Relaxed structures from a DFT study of SiF4 adsorbed on fluorinated β-Ga2O3(010), with 2.9 terminal F and 8.7 bridging F per nm²

They can include metastable forms and reference structures, such as a clean host or a free molecule. Learned potentials proposed many of the starting structures, and made any amorphous part.

A slab (F36Ga48O56Si), relaxed in r2SCAN+rVV10 with the first 48 atoms held:
141
Lattice="11.595 0 0 -2.9132 11.8541 0 0 0 27" pbc="T T F"
F 0.421 1.846 5.002
F 6.207 1.847 5.006
F 2.45 10.017 5.001
F 8.243 10.016 5
F 1.438 5.93 5.186
F 7.235 5.929 5.186
F 4.337 5.929 5.371
F 10.134 5.93 5.371
Ga 0.072 5.023 6.224
Ga 5.868 5.022 6.224
Ga 2.802 6.839 6.224
Ga 8.6 6.838 6.224
F 1.545 0.019 6.572
F 7.342 0.02 6.572
Ga 1.179 1.976 6.566
Ga 6.975 1.976 6.567
O 1.456 3.825 6.609
F 4.438 3.794 6.647
O 7.253 3.825 6.608
F 10.237 3.793 6.646
O 1.418 8.035 6.608
O 7.216 8.034 6.609
F -1.565 8.067 6.646
F 4.232 8.066 6.645
Ga 1.692 9.885 6.566
Ga 7.489 9.884 6.566
F 1.327 11.842 6.574
F 7.125 11.844 6.573
O 0.003 5.939 7.832
O 2.871 5.923 7.832
O 5.801 5.938 7.832
O 8.669 5.922 7.832
O 2.711 2.022 7.922
O 8.508 2.022 7.923
Ga 2.882 4.02 7.894
Ga 8.68 4.019 7.893
Ga -0.009 7.841 7.893
Ga 5.79 7.84 7.894
O 0.161 9.838 7.921
O 5.959 9.839 7.92
Ga 4.268 1.071 8.055
Ga 10.066 1.071 8.054
O 0.104 1.823 8.086
O 5.9 1.823 8.087
O 2.77 10.037 8.085
O 8.567 10.038 8.085
Ga -1.396 10.79 8.053
Ga 4.402 10.79 8.053
Ga 5.769 4.84 9.308
Ga -0.036 4.855 9.329
Ga 2.909 7.011 9.327
Ga 8.706 7.01 9.325
O 4.162 3.963 9.359
O 9.955 3.975 9.38
O -1.28 7.887 9.379
O 4.509 7.899 9.37
O 1.539 3.846 9.465
O 7.337 3.843 9.469
O 1.338 8.014 9.479
O 7.135 8.016 9.464
O 4.261 0.07 9.604
O 10.07 0.059 9.586
Ga 1.342 1.852 9.561
Ga 7.14 1.855 9.559
Ga 1.531 10.01 9.567
Ga 7.334 10.004 9.56
O -1.389 11.797 9.589
O 4.413 11.798 9.584
O 5.859 5.883 10.833
Ga 2.98 4.07 10.856
Ga 8.793 4.078 10.91
O 0.07 5.865 10.877
O 2.815 5.983 10.873
O 8.603 5.994 10.866
Ga -0.108 7.78 10.899
Ga 5.687 7.791 10.882
O 2.793 2.078 11.002
O 8.601 2.076 10.971
O 0.088 9.774 11
O 5.883 9.778 10.981
Ga 10.169 1.077 11.129
O 5.978 1.938 11.086
O 0.174 1.968 11.078
O 2.69 9.932 11.089
O 8.508 9.901 11.079
Ga -1.482 10.78 11.134
Ga 4.311 10.78 11.128
Ga 4.368 1.067 11.173
O 4.266 4.08 12.301
O 4.434 7.756 12.349
O 9.991 4.136 12.41
Ga 0.033 4.855 12.421
Ga 5.888 4.865 12.352
Ga 2.818 6.982 12.415
Ga 8.613 6.995 12.407
O -1.34 7.726 12.381
Ga 7.283 1.899 12.536
O 1.619 3.923 12.506
O 7.424 3.905 12.477
O 7.06 7.96 12.514
O 1.472 0.016 12.626
O 7.28 0.001 12.62
Ga 1.443 1.916 12.565
O 1.275 7.941 12.553
Ga 1.44 9.967 12.59
Ga 7.229 9.951 12.556
O 7.225 11.851 12.623
O 4.319 0.028 12.707
F -0.09 2.14 13.799
F 5.737 2.124 13.819
O 8.678 2.111 13.831
Ga 3.181 3.941 13.774
F 5.868 5.988 13.796
F 3.009 9.679 13.769
F 8.784 9.706 13.805
O 2.855 2.153 13.906
F 2.877 5.827 13.92
F 0.165 5.949 13.89
F 8.545 5.927 13.898
Ga -0.259 7.898 13.893
Ga 5.518 7.917 13.863
O 0.002 9.747 13.852
O 5.812 9.749 13.853
Ga 8.865 3.968 13.951
Ga 10.06 0.924 14.23
Ga -1.399 10.936 14.226
Ga 4.431 10.945 14.234
Ga 4.244 0.91 14.368
F 11.582 0 15.073
F 2.925 11.75 15.074
F 4.512 4.096 15.152
F 6.856 4.062 15.19
F -0.094 11.844 15.291
F 5.814 11.852 15.259
F 9.862 4.085 15.384
F 4.721 7.725 15.406
F -1.018 7.75 15.456
F 4.583 1.964 16.02
Si 5.791 3.17 16.054
F 6.882 2.081 16.435
F 5.489 3.937 17.383

A slab (F36Ga48O56Si), relaxed in r2SCAN+rVV10 with the first 48 atoms held:
141
Lattice="11.595 0 0 -2.9132 11.8541 0 0 0 27" pbc="T T F"
F 0.421 1.846 5.002
F 6.207 1.847 5.006
F 2.45 10.017 5.001
F 8.243 10.016 5
F 1.438 5.93 5.186
F 7.235 5.929 5.186
F 4.337 5.929 5.371
F 10.134 5.93 5.371
Ga 0.072 5.023 6.224
Ga 5.868 5.022 6.224
Ga 2.802 6.839 6.224
Ga 8.6 6.838 6.224
F 1.545 0.019 6.572
F 7.342 0.02 6.572
Ga 1.179 1.976 6.566
Ga 6.975 1.976 6.567
O 1.456 3.825 6.609
F 4.438 3.794 6.647
O 7.253 3.825 6.608
F 10.237 3.793 6.646
O 1.418 8.035 6.608
O 7.216 8.034 6.609
F -1.565 8.067 6.646
F 4.232 8.066 6.645
Ga 1.692 9.885 6.566
Ga 7.489 9.884 6.566
F 1.327 11.842 6.574
F 7.125 11.844 6.573
O 0.003 5.939 7.832
O 2.871 5.923 7.832
O 5.801 5.938 7.832
O 8.669 5.922 7.832
O 2.711 2.022 7.922
O 8.508 2.022 7.923
Ga 2.882 4.02 7.894
Ga 8.68 4.019 7.893
Ga -0.009 7.841 7.893
Ga 5.79 7.84 7.894
O 0.161 9.838 7.921
O 5.959 9.839 7.92
Ga 4.268 1.071 8.055
Ga 10.066 1.071 8.054
O 0.104 1.823 8.086
O 5.9 1.823 8.087
O 2.77 10.037 8.085
O 8.567 10.038 8.085
Ga -1.396 10.79 8.053
Ga 4.402 10.79 8.053
Ga -0.032 4.847 9.319
Ga 5.762 4.851 9.324
Ga 2.908 7.009 9.325
Ga 8.703 7.013 9.32
O 4.158 3.97 9.375
O 9.957 3.969 9.373
O -1.286 7.891 9.371
O 4.513 7.889 9.376
O 1.539 3.845 9.472
O 7.335 3.851 9.469
O 1.335 8.012 9.47
O 7.132 8.014 9.47
O 4.266 0.059 9.588
O 10.058 0.062 9.586
Ga 1.346 1.851 9.563
Ga 7.139 1.858 9.561
Ga 1.532 10.002 9.564
Ga 7.331 10.005 9.558
O -1.389 11.792 9.597
O 4.403 11.8 9.587
Ga 2.988 4.071 10.895
Ga 8.782 4.079 10.888
O 0.067 5.87 10.86
O 5.865 5.875 10.865
O 2.813 5.987 10.867
O 8.608 5.992 10.862
Ga -0.114 7.783 10.884
Ga 5.683 7.786 10.896
O 2.793 2.078 10.987
O 8.586 2.089 10.981
O 0.081 9.774 10.995
O 5.876 9.778 10.98
Ga 4.364 1.077 11.132
Ga 10.159 1.089 11.124
O 0.18 1.949 11.082
O 5.967 1.962 11.079
O 2.702 9.895 11.083
O 8.498 9.906 11.074
Ga 4.304 10.781 11.13
Ga -1.491 10.784 11.156
O 4.23 4.117 12.37
O 10.024 4.113 12.361
Ga 0.067 4.847 12.386
Ga 5.861 4.87 12.402
Ga 2.83 6.992 12.404
Ga 8.61 7.003 12.395
O -1.348 7.746 12.366
O 4.46 7.744 12.384
O 1.625 3.905 12.526
O 7.414 3.914 12.528
O 1.269 7.941 12.528
O 7.057 7.955 12.527
Ga 7.213 9.961 12.546
O 7.25 0.014 12.622
O 10.105 0.007 12.612
Ga 1.448 1.898 12.573
Ga 7.242 1.916 12.557
Ga 1.425 9.943 12.566
O 1.412 11.844 12.624
O -1.446 11.849 12.669
O 2.878 2.11 13.849
F 5.689 2.144 13.806
O 8.662 2.118 13.847
F -0.116 2.165 13.783
F 2.985 9.717 13.812
F 8.777 9.749 13.758
O 5.803 9.759 13.845
Ga 3.153 3.955 13.886
Ga 8.946 3.962 13.879
F 0.109 5.935 13.867
F 2.788 5.913 13.887
F 5.904 5.946 13.888
F 8.59 5.913 13.869
Ga -0.246 7.882 13.859
Ga 5.554 7.908 13.899
O 0.016 9.724 13.873
Ga 4.263 0.913 14.228
Ga 10.041 0.923 14.222
Ga 4.41 10.95 14.228
Ga -1.377 10.925 14.297
F 5.785 0.004 15.082
F 11.512 0.049 15.073
F 2.915 0.011 15.277
F 8.657 0.013 15.266
F -1.04 7.637 15.423
F 3.908 4.091 15.454
F 9.692 4.107 15.45
F 4.792 7.776 15.464
F 7.986 8.064 15.657
F -1.76 9.924 16.16
Si 8.791 8.848 16.745
F 7.751 9.755 17.474
F 9.483 7.95 17.799

A slab (F36Ga48O56Si), relaxed in r2SCAN+rVV10 with the first 48 atoms held:
141
Lattice="11.595 0 0 -2.9132 11.8541 0 0 0 27" pbc="T T F"
F 0.421 1.846 5.002
F 6.207 1.847 5.006
F 2.45 10.017 5.001
F 8.243 10.016 5
F 1.438 5.93 5.186
F 7.235 5.929 5.186
F 4.337 5.929 5.371
F 10.134 5.93 5.371
Ga 0.072 5.023 6.224
Ga 5.868 5.022 6.224
Ga 2.802 6.839 6.224
Ga 8.6 6.838 6.224
F 1.545 0.019 6.572
F 7.342 0.02 6.572
Ga 1.179 1.976 6.566
Ga 6.975 1.976 6.567
O 1.456 3.825 6.609
F 4.438 3.794 6.647
O 7.253 3.825 6.608
F 10.237 3.793 6.646
O 1.418 8.035 6.608
O 7.216 8.034 6.609
F -1.565 8.067 6.646
F 4.232 8.066 6.645
Ga 1.692 9.885 6.566
Ga 7.489 9.884 6.566
F 1.327 11.842 6.574
F 7.125 11.844 6.573
O 0.003 5.939 7.832
O 2.871 5.923 7.832
O 5.801 5.938 7.832
O 8.669 5.922 7.832
O 2.711 2.022 7.922
O 8.508 2.022 7.923
Ga 2.882 4.02 7.894
Ga 8.68 4.019 7.893
Ga -0.009 7.841 7.893
Ga 5.79 7.84 7.894
O 0.161 9.838 7.921
O 5.959 9.839 7.92
Ga 4.268 1.071 8.055
Ga 10.066 1.071 8.054
O 0.104 1.823 8.086
O 5.9 1.823 8.087
O 2.77 10.037 8.085
O 8.567 10.038 8.085
Ga -1.396 10.79 8.053
Ga 4.402 10.79 8.053
Ga 5.764 4.849 9.321
Ga -0.034 4.851 9.323
Ga 2.909 7.008 9.327
Ga 8.704 7.011 9.322
O 4.157 3.971 9.374
O 9.957 3.969 9.372
O -1.284 7.89 9.372
O 4.514 7.889 9.374
O 1.538 3.849 9.472
O 7.337 3.846 9.472
O 1.336 8.012 9.47
O 7.133 8.013 9.471
O 4.265 0.062 9.589
O 10.061 0.061 9.588
Ga 1.341 1.856 9.562
Ga 7.139 1.857 9.563
Ga 1.533 10.004 9.561
Ga 7.33 10.003 9.562
O -1.391 11.798 9.588
O 4.406 11.799 9.588
Ga 2.984 4.079 10.891
Ga 8.789 4.074 10.891
O 0.065 5.871 10.867
O 5.864 5.869 10.862
O 2.809 5.992 10.873
O 8.607 5.986 10.862
Ga -0.11 7.784 10.887
Ga 5.683 7.784 10.897
O 2.79 2.084 10.985
O 8.589 2.083 10.989
O 0.083 9.777 10.985
O 5.88 9.78 10.987
Ga 4.363 1.083 11.132
Ga 10.161 1.079 11.133
O 0.172 1.956 11.081
O 5.97 1.96 11.083
O 2.701 9.902 11.079
O 8.498 9.902 11.081
Ga -1.49 10.778 11.131
Ga 4.307 10.778 11.131
O 4.226 4.101 12.361
O 10.028 4.101 12.363
Ga 5.858 4.85 12.388
Ga 0.061 4.862 12.403
Ga 2.823 7.007 12.411
Ga 8.609 7.008 12.389
O -1.354 7.755 12.355
O 4.451 7.761 12.368
O 1.614 3.904 12.534
O 7.417 3.907 12.538
O 1.258 7.952 12.535
O 7.052 7.951 12.522
O 1.462 0.01 12.625
O 7.261 0.01 12.626
Ga 1.449 1.913 12.562
Ga 7.247 1.912 12.565
Ga 1.424 9.947 12.56
Ga 7.219 9.943 12.563
O 1.411 11.85 12.624
O 7.207 11.846 12.627
F -0.109 2.13 13.811
F 5.689 2.137 13.809
F 2.975 9.732 13.803
F 8.78 9.722 13.805
O 2.874 2.109 13.854
O 8.67 2.107 13.861
Ga 8.954 3.949 13.886
Ga 3.155 3.955 13.884
F 2.768 5.898 13.873
F 5.855 5.947 13.858
F 8.603 5.906 13.861
F 0.085 5.956 13.879
Ga -0.285 7.906 13.876
Ga 5.529 7.904 13.907
O 0 9.749 13.854
O 5.801 9.748 13.868
Ga 4.259 0.91 14.231
Ga 10.056 0.906 14.233
Ga -1.386 10.947 14.23
Ga 4.41 10.944 14.231
F 5.792 0.004 15.088
F 8.675 11.851 15.09
F 2.892 0.002 15.27
F 8.689 0.002 15.274
F 4.531 7.747 15.345
F 3.943 4.098 15.437
F 9.794 4.111 15.411
F -1.12 7.767 15.407
F 7.249 7.552 15.528
F 7.154 5.04 16.062
Si 7.342 6.461 16.682
F 8.727 6.584 17.364
F 6.216 6.744 17.713
